Relaxed structures from a DFT study of these cases:
- a 2-atom Co cluster on Si(110), with one H on each top Si atom
- a single Co adatom on Si(110), with one H on each top Si atom
- a 3-atom Co cluster on Si(110), with one H on each top Si atom

They can include metastable forms and reference structures, such as a clean host or a free molecule. Learned potentials proposed many of the starting structures, and made any amorphous part.

A clean slab (H24Si60), relaxed in r2SCAN+rVV10 with the first 24 atoms held:
84
Lattice="11.531 0 0 0 10.8715 0 0 0 28.6" pbc="T T F"
H 0 0.874 2
H 3.844 0.874 2
H 7.687 0.874 2
H 1.922 3.203 2
H 5.766 3.203 2
H 9.609 3.203 2
H 0 6.309 2
H 3.844 6.309 2
H 7.687 6.309 2
H 1.922 8.639 2
H 5.766 8.639 2
H 9.609 8.639 2
Si 0 0 3.214
Si 3.844 0 3.214
Si 7.687 0 3.214
Si 1.922 4.077 3.214
Si 5.766 4.077 3.214
Si 9.609 4.077 3.214
Si 0 5.436 3.214
Si 3.844 5.436 3.214
Si 7.687 5.436 3.214
Si 1.922 9.513 3.214
Si 5.766 9.513 3.214
Si 9.609 9.513 3.214
Si 0 1.359 5.128
Si 3.844 1.359 5.128
Si 7.687 1.359 5.128
Si 1.922 2.718 5.128
Si 5.766 2.718 5.128
Si 9.609 2.718 5.128
Si 0 6.795 5.128
Si 3.844 6.795 5.128
Si 7.687 6.795 5.128
Si 1.922 8.153 5.128
Si 5.766 8.153 5.128
Si 9.609 8.153 5.128
Si 0 0 7.047
Si 3.844 0 7.047
Si 7.687 0 7.047
Si 1.922 4.077 7.047
Si 5.766 4.077 7.047
Si 9.609 4.077 7.047
Si 0 5.436 7.047
Si 3.844 5.436 7.047
Si 7.687 5.436 7.047
Si 1.922 9.513 7.047
Si 5.766 9.513 7.047
Si 9.609 9.513 7.047
Si 0 1.359 8.967
Si 3.844 1.359 8.967
Si 7.687 1.359 8.967
Si 1.922 2.718 8.967
Si 5.766 2.718 8.967
Si 9.609 2.718 8.967
Si 0 6.795 8.967
Si 3.844 6.795 8.967
Si 7.687 6.795 8.967
Si 1.922 8.154 8.967
Si 5.766 8.154 8.967
Si 9.609 8.154 8.967
Si 1.922 4.085 10.877
Si 5.766 4.085 10.877
Si 9.609 4.085 10.877
Si 0 5.427 10.877
Si 3.844 5.427 10.877
Si 7.687 5.427 10.877
Si 1.922 9.521 10.877
Si 5.766 9.521 10.877
Si 9.609 9.521 10.877
Si 0 10.863 10.877
Si 3.844 10.863 10.877
Si 7.687 10.863 10.877
H 0 0.865 12.091
H 3.844 0.865 12.091
H 7.687 0.865 12.091
H 1.922 3.212 12.091
H 5.766 3.212 12.091
H 9.609 3.212 12.091
H 0 6.301 12.091
H 3.844 6.301 12.091
H 7.687 6.301 12.091
H 1.922 8.648 12.091
H 5.766 8.648 12.091
H 9.609 8.648 12.091

A slab (CoH24Si60, net moment 1 μB), relaxed in r2SCAN+rVV10 with the first 24 atoms held:
85
Lattice="11.531 0 0 0 10.8715 0 0 0 28.6" pbc="T T F"
H 0 0.874 2
H 3.844 0.874 2
H 7.687 0.874 2
H 1.922 3.203 2
H 5.766 3.203 2
H 9.609 3.203 2
H 0 6.31 2
H 3.844 6.31 2
H 7.687 6.31 2
H 1.922 8.639 2
H 5.766 8.639 2
H 9.609 8.639 2
Si 0 0 3.214
Si 3.844 0 3.214
Si 7.687 0 3.214
Si 1.922 4.077 3.214
Si 5.766 4.077 3.214
Si 9.609 4.077 3.214
Si 0 5.436 3.214
Si 3.844 5.436 3.214
Si 7.687 5.436 3.214
Si 1.922 9.513 3.214
Si 5.766 9.513 3.214
Si 9.609 9.513 3.214
Si 3.839 1.35 5.143
Si 7.69 1.351 5.122
Si 11.528 1.351 5.138
Si 1.92 2.718 5.136
Si 5.767 2.701 5.092
Si 9.608 2.72 5.135
Si 0.001 6.796 5.128
Si 3.838 6.803 5.125
Si 7.692 6.806 5.13
Si 1.921 8.157 5.125
Si 5.763 8.156 5.137
Si 9.616 8.155 5.13
Si 5.776 4.125 6.938
Si 1.92 4.091 7.05
Si 3.842 5.451 7.046
Si 7.683 10.847 7.025
Si 9.611 4.089 7.053
Si 7.698 5.468 7.064
Si 11.528 5.451 7.055
Si 1.929 9.495 7.056
Si 5.759 9.494 7.077
Si 9.602 9.491 7.065
Si 0 10.851 7.058
Si 3.844 10.863 7.075
Si 5.77 2.764 8.784
Si 7.685 1.359 8.895
Si 0.005 1.36 8.96
Si 3.845 1.405 8.961
Si 1.914 2.739 8.97
Si 9.606 2.709 8.956
Si 3.857 6.749 9.014
Si 7.649 6.77 9.046
Si 11.521 6.803 8.989
Si 1.942 8.129 8.978
Si 9.582 8.147 9.011
Si 5.74 8.169 9.037
Co 5.898 1.376 10.604
Si 5.744 3.914 10.781
Si 2.01 9.553 10.839
Si 7.737 10.852 10.802
Si 0.067 0.005 10.877
Si 9.612 4.043 10.886
Si 1.887 4.067 10.901
Si 3.862 5.317 10.909
Si 7.641 5.302 10.919
Si 11.509 5.425 10.891
Si 9.668 9.547 10.917
Si 5.754 9.624 10.908
Si 3.842 0.172 10.988
H 5.59 2.645 11.762
H 7.453 1.035 11.896
H 0.076 0.875 12.093
H 1.855 3.171 12.096
H 9.65 3.151 12.086
H 3.93 6.176 12.132
H 11.494 6.292 12.109
H 2.037 8.714 12.079
H 9.609 8.699 12.147
H 7.592 6.141 12.157
H 5.73 8.866 12.196
H 3.448 0.858 12.26

A slab (CoH24Si60, net moment 1 μB), relaxed in r2SCAN+rVV10 with the first 24 atoms held:
85
Lattice="11.531 0 0 0 10.8715 0 0 0 28.6" pbc="T T F"
H 0 0.874 2
H 3.844 0.874 2
H 7.687 0.874 2
H 1.922 3.203 2
H 5.766 3.203 2
H 9.609 3.203 2
H 0 6.31 2
H 3.844 6.31 2
H 7.687 6.31 2
H 1.922 8.639 2
H 5.766 8.639 2
H 9.609 8.639 2
Si 0 0 3.214
Si 3.844 0 3.214
Si 7.687 0 3.214
Si 1.922 4.077 3.214
Si 5.766 4.077 3.214
Si 9.609 4.077 3.214
Si 0 5.436 3.214
Si 3.844 5.436 3.214
Si 7.687 5.436 3.214
Si 1.922 9.513 3.214
Si 5.766 9.513 3.214
Si 9.609 9.513 3.214
Si 3.846 1.358 5.129
Si 7.688 1.364 5.127
Si 11.526 1.356 5.126
Si 1.921 2.713 5.127
Si 5.763 2.72 5.129
Si 9.614 2.721 5.126
Si 0.004 6.8 5.126
Si 3.843 6.798 5.129
Si 7.686 6.788 5.137
Si 9.606 8.149 5.126
Si 1.923 8.16 5.137
Si 5.767 8.151 5.129
Si 1.932 4.08 7.041
Si 5.766 4.081 7.047
Si 9.637 4.084 7.041
Si 0.022 5.449 7.048
Si 9.588 9.499 7.048
Si 3.843 10.868 7.047
Si 7.677 10.869 7.041
Si 11.503 10.864 7.041
Si 3.846 5.448 7.054
Si 7.696 5.421 7.058
Si 1.913 9.527 7.058
Si 5.763 9.501 7.054
Si 0.026 1.337 8.945
Si 9.584 2.74 8.945
Si 3.849 1.361 8.96
Si 7.678 1.369 8.95
Si 1.932 2.708 8.95
Si 5.76 2.716 8.96
Si 7.685 6.743 9.005
Si 0.02 6.828 8.957
Si 3.833 6.81 8.981
Si 5.776 8.139 8.981
Si 9.589 8.12 8.957
Si 1.925 8.206 9.005
Si 9.637 4.138 10.838
Si 11.503 10.811 10.838
Si 3.865 0.027 10.89
Si 1.914 4.081 10.859
Si 5.744 4.05 10.89
Si 3.84 5.421 10.878
Si 7.669 5.38 10.949
Si 0.022 5.471 10.858
Si 5.769 9.528 10.878
Si 9.587 9.478 10.858
Si 1.94 9.569 10.949
Si 7.696 10.867 10.859
Co 10.57 2.038 10.972
H 3.905 0.912 12.093
H 7.716 0.862 12.081
H 11.227 1.002 12.08
H 9.913 3.075 12.08
H 1.893 3.215 12.08
H 5.704 3.165 12.093
H 0.044 6.327 12.084
H 3.83 6.277 12.104
H 7.637 6.273 12.149
H 9.565 8.621 12.084
H 1.973 8.676 12.149
H 5.779 8.671 12.104

A clean slab (H24Si60), relaxed in PBEsol with the first 24 atoms held:
84
Lattice="11.531 0 0 0 10.8715 0 0 0 28.6" pbc="T T F"
H 0 0.874 2
H 3.844 0.874 2
H 7.687 0.874 2
H 1.922 3.203 2
H 5.766 3.203 2
H 9.609 3.203 2
H 0 6.309 2
H 3.844 6.309 2
H 7.687 6.309 2
H 1.922 8.639 2
H 5.766 8.639 2
H 9.609 8.639 2
Si 0 0 3.214
Si 3.844 0 3.214
Si 7.687 0 3.214
Si 1.922 4.077 3.214
Si 5.766 4.077 3.214
Si 9.609 4.077 3.214
Si 0 5.436 3.214
Si 3.844 5.436 3.214
Si 7.687 5.436 3.214
Si 1.922 9.513 3.214
Si 5.766 9.513 3.214
Si 9.609 9.513 3.214
Si 0 1.36 5.125
Si 3.844 1.36 5.125
Si 7.687 1.36 5.125
Si 1.922 2.717 5.125
Si 5.766 2.717 5.125
Si 9.609 2.717 5.125
Si 0 6.795 5.125
Si 3.844 6.795 5.125
Si 7.687 6.795 5.125
Si 1.922 8.153 5.125
Si 5.766 8.153 5.125
Si 9.609 8.153 5.125
Si 0 -0.001 7.041
Si 3.844 -0.001 7.041
Si 7.687 -0.001 7.041
Si 1.922 4.077 7.041
Si 5.766 4.077 7.041
Si 9.609 4.077 7.041
Si 0 5.435 7.041
Si 3.844 5.435 7.041
Si 7.687 5.435 7.041
Si 1.922 9.513 7.041
Si 5.766 9.513 7.041
Si 9.609 9.513 7.041
Si 0 1.359 8.957
Si 3.844 1.359 8.957
Si 7.687 1.359 8.957
Si 1.922 2.718 8.957
Si 5.766 2.718 8.957
Si 9.609 2.718 8.957
Si 0 6.795 8.957
Si 3.844 6.795 8.957
Si 7.687 6.795 8.957
Si 1.922 8.153 8.957
Si 5.766 8.153 8.957
Si 9.609 8.153 8.957
Si 1.922 4.087 10.864
Si 5.766 4.087 10.864
Si 9.609 4.087 10.864
Si 0 5.426 10.864
Si 3.844 5.426 10.864
Si 7.687 5.426 10.864
Si 1.922 9.522 10.864
Si 5.766 9.522 10.864
Si 9.609 9.522 10.864
Si 0 10.862 10.864
Si 3.844 10.862 10.864
Si 7.687 10.862 10.864
H 0 0.869 12.088
H 3.844 0.869 12.088
H 7.687 0.869 12.088
H 1.922 3.208 12.088
H 5.766 3.208 12.088
H 9.609 3.208 12.088
H 0 6.305 12.088
H 3.844 6.305 12.088
H 7.687 6.305 12.088
H 1.922 8.644 12.088
H 5.766 8.644 12.088
H 9.609 8.644 12.088

A slab (CoH24Si60, net moment 1 μB), relaxed in PBEsol with the first 24 atoms held:
85
Lattice="11.531 0 0 0 10.8715 0 0 0 28.6" pbc="T T F"
H 0 0.874 2
H 3.844 0.874 2
H 7.687 0.874 2
H 1.922 3.203 2
H 5.766 3.203 2
H 9.609 3.203 2
H 0 6.31 2
H 3.844 6.31 2
H 7.687 6.31 2
H 1.922 8.639 2
H 5.766 8.639 2
H 9.609 8.639 2
Si 0 0 3.214
Si 3.844 0 3.214
Si 7.687 0 3.214
Si 1.922 4.077 3.214
Si 5.766 4.077 3.214
Si 9.609 4.077 3.214
Si 0 5.436 3.214
Si 3.844 5.436 3.214
Si 7.687 5.436 3.214
Si 1.922 9.513 3.214
Si 5.766 9.513 3.214
Si 9.609 9.513 3.214
Si 3.838 1.348 5.146
Si 11.528 1.348 5.138
Si 7.692 1.355 5.111
Si 1.917 2.718 5.135
Si 5.766 2.699 5.087
Si 9.611 2.722 5.134
Si 0.003 6.797 5.125
Si 3.837 6.803 5.122
Si 7.694 6.808 5.128
Si 1.921 8.159 5.124
Si 5.761 8.153 5.132
Si 9.618 8.154 5.129
Si 5.776 4.137 6.918
Si 1.915 4.094 7.045
Si 9.612 4.096 7.047
Si 3.837 5.45 7.039
Si 7.683 10.835 6.995
Si 7.7 5.476 7.066
Si 11.527 5.462 7.058
Si 1.932 9.488 7.059
Si 5.757 9.487 7.07
Si 9.602 9.486 7.066
Si 0.002 10.843 7.055
Si 3.846 10.86 7.08
Si 7.69 1.367 8.841
Si 5.775 2.764 8.754
Si 0.011 1.36 8.947
Si 9.613 2.711 8.941
Si 3.86 1.409 8.963
Si 1.92 2.738 8.96
Si 3.855 6.729 9.014
Si 11.514 6.816 8.995
Si 1.946 8.124 8.981
Si 5.728 8.156 9.026
Si 9.567 8.161 9.028
Si 7.643 6.765 9.057
Co 5.909 1.376 10.607
Si 7.712 10.858 10.724
Si 5.754 3.854 10.776
Si 2.026 9.568 10.827
Si 0.08 0.017 10.869
Si 9.614 4.035 10.874
Si 1.884 4.062 10.89
Si 3.882 5.275 10.894
Si 7.63 5.273 10.915
Si 11.507 5.42 10.882
Si 5.74 9.634 10.872
Si 9.659 9.589 10.928
Si 3.848 0.2 10.997
H 7.204 1.137 11.753
H 5.552 2.522 11.758
H 0.1 0.901 12.089
H 9.659 3.129 12.078
H 1.843 3.151 12.09
H 3.961 6.136 12.13
H 11.49 6.284 12.116
H 2.048 8.73 12.082
H 7.58 6.109 12.169
H 9.575 8.748 12.174
H 5.764 8.902 12.187
H 3.436 0.861 12.29

A clean slab (H24Si60), relaxed in rev-vdW-DF2 with the first 24 atoms held:
84
Lattice="11.531 0 0 0 10.8715 0 0 0 28.6" pbc="T T F"
H 0 0.874 2
H 3.844 0.874 2
H 7.687 0.874 2
H 1.922 3.203 2
H 5.766 3.203 2
H 9.609 3.203 2
H 0 6.309 2
H 3.844 6.309 2
H 7.687 6.309 2
H 1.922 8.639 2
H 5.766 8.639 2
H 9.609 8.639 2
Si 0 0 3.214
Si 3.844 0 3.214
Si 7.687 0 3.214
Si 1.922 4.077 3.214
Si 5.766 4.077 3.214
Si 9.609 4.077 3.214
Si 0 5.436 3.214
Si 3.844 5.436 3.214
Si 7.687 5.436 3.214
Si 1.922 9.513 3.214
Si 5.766 9.513 3.214
Si 9.609 9.513 3.214
Si 0 1.357 5.139
Si 3.844 1.357 5.139
Si 7.687 1.357 5.139
Si 1.922 2.72 5.139
Si 5.766 2.72 5.139
Si 9.609 2.72 5.139
Si 0 6.792 5.139
Si 3.844 6.792 5.139
Si 7.687 6.792 5.139
Si 1.922 8.156 5.139
Si 5.766 8.156 5.139
Si 9.609 8.156 5.139
Si 0 0.002 7.069
Si 3.844 0.002 7.069
Si 7.687 0.002 7.069
Si 1.922 4.075 7.069
Si 5.766 4.075 7.069
Si 9.609 4.075 7.069
Si 0 5.438 7.069
Si 3.844 5.438 7.069
Si 7.687 5.438 7.069
Si 1.922 9.511 7.069
Si 5.766 9.511 7.069
Si 9.609 9.511 7.069
Si 0 1.356 8.999
Si 3.844 1.356 8.999
Si 7.687 1.356 8.999
Si 1.922 2.721 8.999
Si 5.766 2.721 8.999
Si 9.609 2.721 8.999
Si 0 6.792 8.999
Si 3.844 6.792 8.999
Si 7.687 6.792 8.999
Si 1.922 8.157 8.999
Si 5.766 8.157 8.999
Si 9.609 8.157 8.999
Si 1.922 4.083 10.923
Si 5.766 4.083 10.923
Si 9.609 4.083 10.923
Si 0 5.43 10.923
Si 3.844 5.43 10.923
Si 7.687 5.43 10.923
Si 1.922 9.518 10.923
Si 5.766 9.518 10.923
Si 9.609 9.518 10.923
Si 0 10.866 10.923
Si 3.844 10.866 10.923
Si 7.687 10.866 10.923
H 0 0.88 12.14
H 3.844 0.88 12.14
H 7.687 0.88 12.14
H 1.922 3.197 12.14
H 5.766 3.197 12.14
H 9.609 3.197 12.14
H 0 6.316 12.14
H 3.844 6.316 12.14
H 7.687 6.316 12.14
H 1.922 8.632 12.14
H 5.766 8.632 12.14
H 9.609 8.632 12.14

A slab (CoH24Si60, net moment 1 μB), relaxed in rev-vdW-DF2 with the first 24 atoms held:
85
Lattice="11.531 0 0 0 10.8715 0 0 0 28.6" pbc="T T F"
H 0 0.874 2
H 3.844 0.874 2
H 7.687 0.874 2
H 1.922 3.203 2
H 5.766 3.203 2
H 9.609 3.203 2
H 0 6.31 2
H 3.844 6.31 2
H 7.687 6.31 2
H 1.922 8.639 2
H 5.766 8.639 2
H 9.609 8.639 2
Si 0 0 3.214
Si 3.844 0 3.214
Si 7.687 0 3.214
Si 1.922 4.077 3.214
Si 5.766 4.077 3.214
Si 9.609 4.077 3.214
Si 0 5.436 3.214
Si 3.844 5.436 3.214
Si 7.687 5.436 3.214
Si 1.922 9.513 3.214
Si 5.766 9.513 3.214
Si 9.609 9.513 3.214
Si 7.691 1.349 5.133
Si 1.92 2.72 5.148
Si 5.767 2.703 5.103
Si 9.609 2.723 5.147
Si 0.002 6.793 5.139
Si 3.838 6.8 5.137
Si 7.693 6.804 5.141
Si 1.921 8.161 5.137
Si 5.762 8.158 5.148
Si 9.616 8.157 5.141
Si 3.84 1.346 5.155
Si 11.529 1.348 5.15
Si 5.776 4.124 6.958
Si 7.683 10.848 7.045
Si 1.92 4.088 7.074
Si 9.61 4.087 7.076
Si 3.841 5.452 7.069
Si 7.698 5.471 7.087
Si 11.529 5.453 7.078
Si 1.93 9.492 7.08
Si 5.76 9.492 7.098
Si 9.603 9.49 7.086
Si 0.001 10.853 7.081
Si 3.846 10.865 7.101
Si 5.77 2.768 8.816
Si 7.685 1.354 8.926
Si 0.005 1.356 8.995
Si 3.848 1.4 9
Si 1.915 2.742 9.006
Si 9.605 2.712 8.99
Si 3.857 6.745 9.048
Si 11.521 6.8 9.023
Si 1.942 8.131 9.012
Si 9.582 8.15 9.043
Si 7.649 6.768 9.079
Si 5.738 8.171 9.068
Co 5.896 1.377 10.655
Si 5.744 3.912 10.825
Si 7.737 10.849 10.843
Si 0.067 0.006 10.926
Si 9.612 4.038 10.934
Si 11.508 5.427 10.939
Si 2.009 9.546 10.888
Si 3.837 0.175 11.04
Si 1.886 4.064 10.951
Si 3.862 5.32 10.957
Si 7.641 5.305 10.966
Si 9.669 9.541 10.967
Si 5.75 9.621 10.952
H 5.588 2.632 11.816
H 7.442 1.046 11.94
H 0.074 0.891 12.143
H 9.649 3.13 12.134
H 1.854 3.153 12.147
H 2.031 8.69 12.128
H 3.931 6.193 12.182
H 7.588 6.159 12.206
H 11.493 6.311 12.157
H 9.608 8.676 12.197
H 5.729 8.851 12.245
H 3.442 0.867 12.319

A slab (Co2H24Si60, net moment 2 μB), relaxed in r2SCAN+rVV10 with the first 24 atoms held:
86
Lattice="11.531 0 0 0 10.8715 0 0 0 28.6" pbc="T T F"
H 0 0.874 2
H 3.844 0.874 2
H 7.687 0.874 2
H 1.922 3.203 2
H 5.766 3.203 2
H 9.609 3.203 2
H 0 6.31 2
H 3.844 6.31 2
H 7.687 6.31 2
H 1.922 8.639 2
H 5.766 8.639 2
H 9.609 8.639 2
Si 0 0 3.214
Si 3.844 0 3.214
Si 7.687 0 3.214
Si 1.922 4.077 3.214
Si 5.766 4.077 3.214
Si 9.609 4.077 3.214
Si 0 5.436 3.214
Si 3.844 5.436 3.214
Si 7.687 5.436 3.214
Si 1.922 9.513 3.214
Si 5.766 9.513 3.214
Si 9.609 9.513 3.214
Si 0.002 1.354 5.142
Si 3.84 1.387 5.077
Si 7.688 1.362 5.127
Si 1.91 2.736 5.145
Si 5.769 2.733 5.132
Si 9.613 2.729 5.142
Si 3.839 6.785 5.148
Si 7.697 6.798 5.121
Si 11.529 6.793 5.122
Si 1.916 8.139 5.128
Si 5.768 8.133 5.121
Si 9.615 8.152 5.128
Si 3.841 10.802 6.886
Si 5.774 4.124 7.035
Si 5.763 9.471 7.046
Si 7.691 10.834 7.017
Si 1.907 4.101 7.076
Si 9.616 4.114 7.057
Si 0.005 5.488 7.071
Si 3.832 5.454 7.101
Si 7.69 5.48 7.06
Si 1.923 9.468 7.066
Si 9.615 9.491 7.061
Si 0.007 10.847 7.059
Si 3.831 1.314 8.687
Si 7.694 1.373 8.881
Si 1.931 2.681 8.945
Si 5.757 2.687 8.871
Si 9.622 2.725 8.948
Si 0.002 1.348 8.962
Si 0.024 6.846 9.016
Si 7.654 6.827 9.004
Si 5.7 8.165 9.024
Si 9.591 8.179 9.029
Si 3.832 6.714 9.114
Si 1.971 8.199 9.073
Co 3.918 2.725 10.45
Si 3.826 0.306 10.734
Si 7.646 0.042 10.792
Si 0.084 5.373 10.843
Si 11.511 0.056 10.919
Si 5.858 3.878 10.931
Si 9.639 4.088 10.859
Si 7.671 5.374 10.853
Si 9.588 9.583 10.943
Si 1.982 9.704 10.944
Si 5.672 9.686 10.858
Si 1.897 3.859 11.009
Si 3.862 5.171 10.976
Co 5.883 1.545 11.586
H 4.003 1.863 11.781
H 7.484 1.051 12.025
H 11.477 0.97 12.1
H 9.627 3.211 12.07
H 0.109 6.197 12.094
H 7.615 6.205 12.097
H 5.641 8.924 12.143
H 6.415 3.035 12.197
H 9.526 8.733 12.169
H 2.08 8.885 12.189
H 1.479 3.165 12.267
H 3.895 5.915 12.27

A slab (Co2H24Si60, net moment 2 μB), relaxed in r2SCAN+rVV10 with the first 24 atoms held:
86
Lattice="11.531 0 0 0 10.8715 0 0 0 28.6" pbc="T T F"
H 0 0.874 2
H 3.844 0.874 2
H 7.687 0.874 2
H 1.922 3.203 2
H 5.766 3.203 2
H 9.609 3.203 2
H 0 6.31 2
H 3.844 6.31 2
H 7.687 6.31 2
H 1.922 8.639 2
H 5.766 8.639 2
H 9.609 8.639 2
Si 0 0 3.214
Si 3.844 0 3.214
Si 7.687 0 3.214
Si 1.922 4.077 3.214
Si 5.766 4.077 3.214
Si 9.609 4.077 3.214
Si 0 5.436 3.214
Si 3.844 5.436 3.214
Si 7.687 5.436 3.214
Si 1.922 9.513 3.214
Si 5.766 9.513 3.214
Si 9.609 9.513 3.214
Si 3.852 1.343 5.144
Si 7.684 1.348 5.146
Si 11.525 1.347 5.126
Si 1.925 2.692 5.079
Si 5.764 2.723 5.143
Si 9.609 2.718 5.133
Si 3.85 6.81 5.129
Si 7.686 6.79 5.131
Si 11.529 6.816 5.122
Si 5.772 8.152 5.122
Si 9.599 8.15 5.122
Si 1.925 8.168 5.153
Si 1.927 4.145 6.891
Si 9.625 4.107 7.037
Si 11.51 10.836 7.028
Si 5.761 4.097 7.063
Si 7.689 5.446 7.065
Si 0.011 5.481 7.051
Si 3.844 5.479 7.065
Si 1.922 9.503 7.107
Si 5.755 9.466 7.063
Si 9.603 9.469 7.062
Si 3.854 10.848 7.072
Si 7.679 10.837 7.064
Si 1.968 2.757 8.689
Si 0.036 1.394 8.87
Si 3.851 1.383 8.947
Si 9.601 2.716 8.928
Si 7.686 1.349 8.965
Si 5.771 2.723 8.969
Si 0.069 6.779 9.033
Si 7.687 6.789 9.01
Si 5.727 8.106 9
Si 9.642 8.116 9.004
Si 3.779 6.751 9.069
Si 1.929 8.245 9.123
Co 1.902 1.35 10.46
Si 1.921 3.722 10.765
Si 9.556 4.134 10.794
Si 5.699 9.561 10.834
Si 9.649 9.571 10.848
Si 11.464 0.195 10.896
Si 5.741 4.028 10.918
Si 3.732 5.239 10.93
Si 0.071 5.255 10.863
Si 7.618 5.429 10.941
Si 7.674 10.846 10.866
Si 3.895 0.206 11.028
Si 1.926 9.78 11.003
Co 11.211 2.562 11.198
H 2.216 2.26 11.707
H 10.833 1.15 12.042
H 9.789 3.13 12.022
H 7.677 0.844 12.084
H 5.8 3.132 12.111
H 5.671 8.729 12.08
H 9.718 8.742 12.094
H 0.117 5.989 12.163
H 3.643 6.063 12.175
H 7.681 6.285 12.163
H 4.338 0.885 12.284
H 1.87 9.021 12.288

A slab (Co2H24Si60, net moment 2 μB), relaxed in PBEsol with the first 24 atoms held:
86
Lattice="11.531 0 0 0 10.8715 0 0 0 28.6" pbc="T T F"
H 0 0.874 2
H 3.844 0.874 2
H 7.687 0.874 2
H 1.922 3.203 2
H 5.766 3.203 2
H 9.609 3.203 2
H 0 6.31 2
H 3.844 6.31 2
H 7.687 6.31 2
H 1.922 8.639 2
H 5.766 8.639 2
H 9.609 8.639 2
Si 0 0 3.214
Si 3.844 0 3.214
Si 7.687 0 3.214
Si 1.922 4.077 3.214
Si 5.766 4.077 3.214
Si 9.609 4.077 3.214
Si 0 5.436 3.214
Si 3.844 5.436 3.214
Si 7.687 5.436 3.214
Si 1.922 9.513 3.214
Si 5.766 9.513 3.214
Si 9.609 9.513 3.214
Si 3.854 1.343 5.145
Si 7.684 1.344 5.144
Si 11.52 1.345 5.131
Si 1.923 2.692 5.089
Si 5.766 2.724 5.141
Si 9.607 2.718 5.123
Si -0.001 6.818 5.117
Si 3.855 6.82 5.115
Si 7.687 6.787 5.129
Si 5.781 8.15 5.111
Si 9.598 8.148 5.12
Si 1.925 8.167 5.146
Si 1.937 4.201 6.87
Si 9.623 4.11 7.013
Si 11.491 10.809 7.021
Si 5.768 4.103 7.056
Si 3.865 5.502 7.052
Si 7.697 5.454 7.067
Si 11.528 5.495 7.053
Si 5.758 9.444 7.056
Si 9.585 9.448 7.071
Si 1.915 9.494 7.099
Si 3.859 10.819 7.051
Si 7.672 10.829 7.06
Si 2.024 2.716 8.595
Si 0.078 1.452 8.774
Si 3.888 1.344 8.919
Si 7.709 1.364 8.94
Si 5.784 2.714 8.949
Si 9.606 2.747 8.895
Si 7.691 6.781 9.028
Si 5.727 8.086 8.995
Si 9.648 8.123 9.036
Si 3.767 6.743 9.065
Si 0.061 6.764 9.05
Si 1.92 8.236 9.108
Co 1.972 1.333 10.411
Si 7.685 0.003 10.846
Co 11.15 2.547 10.823
Si 1.842 3.619 10.756
Si 9.496 4.148 10.754
Si 0.024 5.195 10.841
Si 5.734 9.557 10.812
Si 11.481 0.289 10.871
Si 5.68 4.007 10.898
Si 3.645 5.176 10.878
Si 7.557 5.405 10.948
Si 9.679 9.634 10.857
Si 1.927 9.799 10.943
Si 3.921 0.177 11.029
H 2.381 2.226 11.656
H 9.867 2.983 11.835
H 11.138 1.472 12.024
H 7.652 0.878 12.074
H 5.74 3.095 12.095
H 3.526 5.992 12.141
H 5.72 8.734 12.078
H 9.78 8.821 12.123
H 0.183 5.904 12.16
H 7.617 6.261 12.185
H 4.354 0.851 12.306
H 1.784 9.087 12.261

A slab (Co2H24Si60, net moment 2 μB), relaxed in rev-vdW-DF2 with the first 24 atoms held:
86
Lattice="11.531 0 0 0 10.8715 0 0 0 28.6" pbc="T T F"
H 0 0.874 2
H 3.844 0.874 2
H 7.687 0.874 2
H 1.922 3.203 2
H 5.766 3.203 2
H 9.609 3.203 2
H 0 6.31 2
H 3.844 6.31 2
H 7.687 6.31 2
H 1.922 8.639 2
H 5.766 8.639 2
H 9.609 8.639 2
Si 0 0 3.214
Si 3.844 0 3.214
Si 7.687 0 3.214
Si 1.922 4.077 3.214
Si 5.766 4.077 3.214
Si 9.609 4.077 3.214
Si 0 5.436 3.214
Si 3.844 5.436 3.214
Si 7.687 5.436 3.214
Si 1.922 9.513 3.214
Si 5.766 9.513 3.214
Si 9.609 9.513 3.214
Si 11.521 1.341 5.147
Si 1.922 2.695 5.099
Si 9.609 2.721 5.14
Si 3.854 6.814 5.132
Si 7.686 6.786 5.142
Si 11.53 6.813 5.134
Si 5.777 8.156 5.128
Si 9.599 8.152 5.135
Si 3.852 1.34 5.158
Si 7.686 1.344 5.156
Si 5.765 2.724 5.153
Si 1.925 8.169 5.16
Si 1.935 4.179 6.904
Si 5.766 4.092 7.084
Si 9.624 4.102 7.051
Si 7.694 5.448 7.087
Si 0.001 5.489 7.08
Si 3.861 5.493 7.078
Si 1.917 9.495 7.126
Si 5.757 9.458 7.081
Si 9.589 9.456 7.093
Si 3.854 10.835 7.089
Si 7.675 10.84 7.088
Si 11.497 10.822 7.062
Si 2.002 2.737 8.676
Si 0.069 1.432 8.858
Si 3.872 1.353 8.978
Si 7.706 1.358 8.992
Si 5.78 2.716 8.999
Si 9.607 2.745 8.953
Si 5.73 8.101 9.025
Si 3.78 6.743 9.095
Si 0.058 6.767 9.082
Si 7.686 6.777 9.05
Si 9.639 8.119 9.056
Si 1.926 8.231 9.142
Co 1.95 1.34 10.501
Si 1.85 3.686 10.809
Si 9.519 4.149 10.834
Co 11.086 2.438 10.949
Si 0.033 5.245 10.928
Si 3.684 5.213 10.947
Si 5.735 9.543 10.876
Si 9.655 9.576 10.921
Si 7.688 10.866 10.912
Si 11.478 0.206 10.959
Si 5.704 4.013 10.96
Si 7.577 5.421 10.993
Si 1.939 9.751 11.022
Si 3.918 0.165 11.093
H 2.303 2.322 11.741
H 9.774 2.995 11.933
H 7.664 0.874 12.133
H 11.089 1.308 12.145
H 5.716 8.694 12.123
H 5.765 3.1 12.153
H 0.172 6.006 12.219
H 3.577 6.053 12.193
H 7.634 6.296 12.215
H 9.729 8.726 12.162
H 1.828 8.992 12.316
H 4.336 0.841 12.371
